Relaxed structures from a DFT study of 1,3-dimethylimidazol-2-ylidene adsorbed on Si0.5Ge0.5(100)-(2×1), with one H on each dimer atom

They can include metastable forms and reference structures, such as a clean host or a free molecule. Learned potentials proposed many of the starting structures, and made any amorphous part.

A slab (C5Ge28H32N2Si28), relaxed in r2SCAN+rVV10 with the first 32 atoms held:
95
Lattice="11.0667 0 0 0 11.0667 0 0 0 32" pbc="T T F"
H 3.598 0.842 5.015
H 9.121 0.841 5.006
H 4.704 1.916 5.021
H 10.257 1.954 5.036
H 0.807 3.582 5.037
H 6.372 3.599 5.017
H 1.93 4.685 5.029
H 7.483 4.721 5.046
H 9.133 6.326 5.044
H 3.584 6.371 5
H 4.724 7.489 5.036
H 10.237 7.505 5.044
H 0.831 9.102 5.049
H 6.342 9.119 5.042
H 1.928 10.234 5.017
H 7.467 10.225 5.018
Ge 2.767 0 5.959
Ge 8.3 0 5.959
Si 0 2.767 5.959
Ge 5.533 2.767 5.959
Ge 2.767 5.533 5.959
Si 8.3 5.533 5.959
Si 0 8.3 5.959
Si 5.533 8.3 5.959
Si 1.383 1.383 7.343
Ge 6.917 1.383 7.343
Si 4.15 4.15 7.343
Ge 9.683 4.15 7.343
Si 1.383 6.917 7.343
Si 6.917 6.917 7.343
Ge 4.15 9.683 7.343
Ge 9.683 9.683 7.343
Si 5.541 -0.001 8.714
Si 2.741 2.803 8.674
Si 0.032 5.521 8.703
Ge 5.535 5.533 8.722
Ge 2.757 8.274 8.739
Si 8.259 8.294 8.689
Ge 11.058 0.049 8.757
Ge 8.331 2.739 8.793
Ge 4.148 1.419 10.028
Ge 9.63 6.878 10.022
Si 1.396 9.701 10.04
Si 1.361 4.121 10.093
Si 6.93 4.167 10.069
Ge 6.915 9.69 10.134
Si 9.711 1.389 10.235
Ge 4.173 6.921 10.223
Ge 11.048 8.324 11.345
Si 2.772 11.058 11.339
Ge 5.607 2.782 11.447
Si 8.273 5.482 11.425
Si 0.039 2.784 11.547
Ge 8.305 -0.001 11.641
Ge 2.704 5.481 11.57
Si 5.562 8.345 11.604
Si 1.429 1.279 12.774
Si 6.99 6.879 12.841
Si 4.091 9.789 12.826
Ge 4.163 4.054 12.939
Ge 9.613 4.133 12.896
Ge 1.286 6.979 12.895
Si 9.768 9.607 12.885
Ge 6.945 1.507 13.04
Si 0.486 10.599 14.043
Si 5.023 0.484 14.074
Ge 3.213 2.138 14.12
Si 5.313 5.795 14.113
Si 10.549 5.991 14.086
Ge 8.858 7.748 14.107
Ge 2.242 8.89 14.079
H 4.248 6.853 14.162
Ge 7.987 3.224 14.495
H 6.071 8.351 15.078
H 8.96 2.235 15.252
H 0.164 11.009 15.444
H 5.277 0.08 15.5
H 10.896 5.663 15.505
H 2.6 8.549 15.545
H 2.765 2.473 15.558
H 8.495 8.112 15.562
H 5.293 3.251 15.703
C 5.654 5.827 15.999
C 5.74 8.335 16.113
H 4.698 8.65 16.16
N 5.875 6.991 16.661
H 6.368 9.01 16.689
C 5.463 3.443 16.756
N 5.715 4.862 16.943
H 6.335 2.873 17.073
H 4.581 3.16 17.332
C 6.096 6.748 17.993
C 5.996 5.408 18.17
H 6.305 7.542 18.686
H 6.102 4.799 19.049

A slab (C5Ge28H32N2Si28), relaxed in r2SCAN+rVV10 with the first 32 atoms held:
95
Lattice="11.0667 0 0 0 11.0667 0 0 0 32" pbc="T T F"
H 3.598 0.842 5.015
H 9.121 0.841 5.006
H 4.704 1.916 5.021
H 10.257 1.954 5.036
H 0.807 3.582 5.037
H 6.372 3.599 5.017
H 1.93 4.685 5.029
H 7.483 4.721 5.046
H 9.133 6.326 5.044
H 3.584 6.371 5
H 4.724 7.489 5.036
H 10.237 7.505 5.044
H 0.831 9.102 5.049
H 6.342 9.119 5.042
H 1.928 10.234 5.017
H 7.467 10.225 5.018
Ge 2.767 0 5.959
Ge 8.3 0 5.959
Si 0 2.767 5.959
Ge 5.533 2.767 5.959
Ge 2.767 5.533 5.959
Si 8.3 5.533 5.959
Si 0 8.3 5.959
Si 5.533 8.3 5.959
Si 1.383 1.383 7.343
Ge 6.917 1.383 7.343
Si 4.15 4.15 7.343
Ge 9.683 4.15 7.343
Si 1.383 6.917 7.343
Si 6.917 6.917 7.343
Ge 4.15 9.683 7.343
Ge 9.683 9.683 7.343
Si 2.732 2.806 8.674
Si 0.028 5.52 8.705
Ge 5.535 5.532 8.722
Ge 2.759 8.275 8.739
Si 8.262 8.286 8.688
Si 5.542 11.06 8.713
Ge 11.06 0.051 8.757
Ge 8.336 2.743 8.793
Ge 4.142 1.416 10.015
Ge 9.629 6.873 10.032
Si 1.402 9.706 10.04
Si 1.343 4.118 10.101
Si 6.938 4.172 10.069
Ge 6.912 9.668 10.128
Si 9.721 1.399 10.236
Ge 4.164 6.912 10.223
Si 2.772 -0.001 11.343
Ge 11.06 8.322 11.34
Ge 5.617 2.764 11.419
Si 8.264 5.488 11.449
Si 0.03 2.792 11.583
Ge 2.696 5.467 11.572
Si 5.551 8.329 11.608
Ge 8.317 11.053 11.603
Si 1.461 1.302 12.801
Si 4.089 9.78 12.812
Ge 4.199 4.058 12.908
Ge 9.566 4.127 12.947
Si 6.997 6.899 12.871
Ge 1.28 6.977 12.907
Si 9.795 9.636 12.857
Ge 6.933 1.448 12.991
Si 0.505 10.612 14.045
Si 5.048 0.438 14.071
Ge 3.293 2.133 14.127
Si 5.333 5.791 14.126
Si 10.51 6.025 14.096
Ge 8.846 7.831 14.1
Ge 2.252 8.895 14.08
H 4.263 6.846 14.181
Ge 7.865 3.155 14.472
H 2.76 4.956 15.088
H 8.855 2.237 15.294
H 0.157 11 15.446
H 5.331 0.016 15.48
H 10.853 5.723 15.528
H 8.446 8.248 15.53
H 2.651 8.581 15.543
H 2.878 2.461 15.58
H 7.892 5.742 15.745
C 5.304 5.445 16.012
C 2.792 5.352 16.101
H 2.511 6.406 16.081
H 2.099 4.786 16.718
N 4.131 5.206 16.658
C 7.679 5.6 16.799
N 6.26 5.342 16.962
H 8.248 4.74 17.148
H 7.948 6.497 17.358
C 4.363 4.932 17.981
C 5.702 5.018 18.173
H 3.562 4.699 18.66
H 6.304 4.875 19.052

A slab (C5Ge28H32N2Si28), relaxed in r2SCAN+rVV10 with the first 32 atoms held:
95
Lattice="11.0667 0 0 0 11.0667 0 0 0 32" pbc="T T F"
H 3.598 0.842 5.015
H 9.121 0.841 5.006
H 4.704 1.916 5.021
H 10.257 1.954 5.036
H 0.807 3.582 5.037
H 6.372 3.599 5.017
H 1.93 4.685 5.029
H 7.483 4.721 5.046
H 9.133 6.326 5.044
H 3.584 6.371 5
H 4.724 7.489 5.036
H 10.237 7.505 5.044
H 0.831 9.102 5.049
H 6.342 9.119 5.042
H 1.928 10.234 5.017
H 7.467 10.225 5.018
Ge 2.767 0 5.959
Ge 8.3 0 5.959
Si 0 2.767 5.959
Ge 5.533 2.767 5.959
Ge 2.767 5.533 5.959
Si 8.3 5.533 5.959
Si 0 8.3 5.959
Si 5.533 8.3 5.959
Si 1.383 1.383 7.343
Ge 6.917 1.383 7.343
Si 4.15 4.15 7.343
Ge 9.683 4.15 7.343
Si 1.383 6.917 7.343
Si 6.917 6.917 7.343
Ge 4.15 9.683 7.343
Ge 9.683 9.683 7.343
Si 2.731 2.806 8.676
Si 0.055 5.512 8.701
Ge 5.535 5.528 8.723
Ge 2.755 8.273 8.74
Si 8.258 8.308 8.687
Si 5.55 11.051 8.717
Ge 11.059 0.046 8.758
Ge 8.327 2.741 8.788
Ge 4.126 1.391 9.998
Ge 9.667 6.902 9.975
Si 1.393 9.699 10.043
Si 1.375 4.127 10.134
Si 6.929 4.157 10.071
Si 9.708 1.399 10.229
Ge 4.164 6.913 10.221
Ge 6.907 9.672 10.17
Si 8.286 5.548 11.343
Si 2.763 11.052 11.339
Ge 5.54 2.774 11.407
Ge 11.053 8.324 11.354
Ge 8.333 0 11.649
Si 0.036 2.765 11.565
Ge 2.74 5.483 11.626
Si 5.538 8.305 11.631
Si 1.455 1.286 12.797
Ge 9.633 4.235 12.828
Si 6.989 6.834 12.826
Si 4.082 9.778 12.815
Ge 1.288 6.986 12.919
Si 9.781 9.606 12.906
Ge 6.833 1.435 12.99
Ge 4.224 4.076 12.999
Si 4.968 0.443 14.126
Si 6.09 5.088 14.132
Si 10.524 6.045 14.115
Ge 8.797 7.777 14.105
Ge 2.269 8.88 14.106
Si 0.511 10.594 14.054
Ge 3.239 2.152 14.155
Ge 7.796 3.349 14.178
H 5.812 5.584 15.509
H 10.86 5.646 15.516
H 8.373 8.144 15.539
H 0.172 11.009 15.45
H 5.247 11.005 15.499
H 2.726 2.419 15.576
H 8.309 3.087 15.6
H 2.67 8.544 15.555
H 7.316 0.977 16.129
H 3.798 4.512 16.129
C 5.538 2.728 16.76
C 7.244 0.966 17.212
C 3.801 4.456 17.212
H 6.958 11.032 17.54
H 8.216 1.224 17.637
N 6.245 1.934 17.617
N 4.755 3.444 17.618
H 2.8 4.195 17.558
H 4.083 5.429 17.619
C 5.913 2.146 18.942
C 4.963 3.108 18.943
H 6.371 1.604 19.752
H 4.429 3.573 19.754

A slab (C5Ge28H32N2Si28), relaxed in r2SCAN+rVV10 with the first 32 atoms held:
95
Lattice="11.0667 0 0 0 11.0667 0 0 0 32" pbc="T T F"
H 3.598 0.842 5.015
H 9.121 0.841 5.006
H 4.704 1.916 5.021
H 10.257 1.954 5.036
H 0.807 3.582 5.037
H 6.372 3.599 5.017
H 1.93 4.685 5.029
H 7.483 4.721 5.046
H 9.133 6.326 5.044
H 3.584 6.371 5
H 4.724 7.489 5.036
H 10.237 7.505 5.044
H 0.831 9.102 5.049
H 6.342 9.119 5.042
H 1.928 10.234 5.017
H 7.467 10.225 5.018
Ge 2.767 0 5.959
Ge 8.3 0 5.959
Si 0 2.767 5.959
Ge 5.533 2.767 5.959
Ge 2.767 5.533 5.959
Si 8.3 5.533 5.959
Si 0 8.3 5.959
Si 5.533 8.3 5.959
Si 1.383 1.383 7.343
Ge 6.917 1.383 7.343
Si 4.15 4.15 7.343
Ge 9.683 4.15 7.343
Si 1.383 6.917 7.343
Si 6.917 6.917 7.343
Ge 4.15 9.683 7.343
Ge 9.683 9.683 7.343
Si 2.723 2.805 8.672
Si 0.049 5.512 8.703
Ge 5.539 5.529 8.72
Ge 2.757 8.276 8.741
Si 8.259 8.304 8.689
Si 5.551 11.045 8.715
Ge 11.062 0.048 8.759
Ge 8.333 2.74 8.789
Ge 4.121 1.386 9.981
Ge 9.657 6.892 9.987
Si 1.397 9.703 10.048
Si 1.362 4.122 10.132
Si 6.936 4.162 10.066
Si 9.715 1.398 10.234
Ge 4.171 6.917 10.217
Ge 6.912 9.669 10.175
Ge 11.053 8.323 11.347
Si 2.774 11.054 11.347
Ge 5.538 2.771 11.367
Si 8.287 5.53 11.373
Si 0.027 2.769 11.587
Ge 2.737 5.481 11.598
Si 5.552 8.295 11.641
Ge 8.331 0.008 11.651
Si 1.462 1.288 12.81
Si 4.098 9.774 12.822
Ge 4.234 4.082 12.943
Ge 9.596 4.199 12.882
Si 6.988 6.817 12.858
Ge 1.296 6.978 12.897
Si 9.786 9.608 12.9
Ge 6.857 1.497 12.96
Si 0.541 10.566 14.038
Si 5.005 0.466 14.082
Ge 3.261 2.178 14.128
Si 6.095 5.026 14.116
Si 10.541 6.034 14.1
Ge 8.815 7.773 14.103
Ge 2.289 8.855 14.095
Ge 7.836 3.276 14.373
H 8.602 0.375 15.26
H 0.232 10.948 15.45
H 5.309 0.042 15.487
H 5.673 5.493 15.478
H 10.902 5.678 15.51
H 8.408 8.145 15.548
H 2.833 2.502 15.575
H 2.67 8.523 15.55
H 8.373 5.518 16.266
C 8.498 0.356 16.352
H 7.463 0.122 16.598
C 8.062 2.755 16.781
H 9.147 10.65 16.756
N 8.857 1.631 16.922
H 6.999 2.68 16.979
H 10.985 1.371 17.134
C 10.157 2.057 17.141
C 8.357 5.152 17.3
C 10.117 3.381 17.408
N 8.79 3.781 17.36
H 10.903 4.063 17.678
H 7.34 5.239 17.682
H 9.022 5.766 17.905
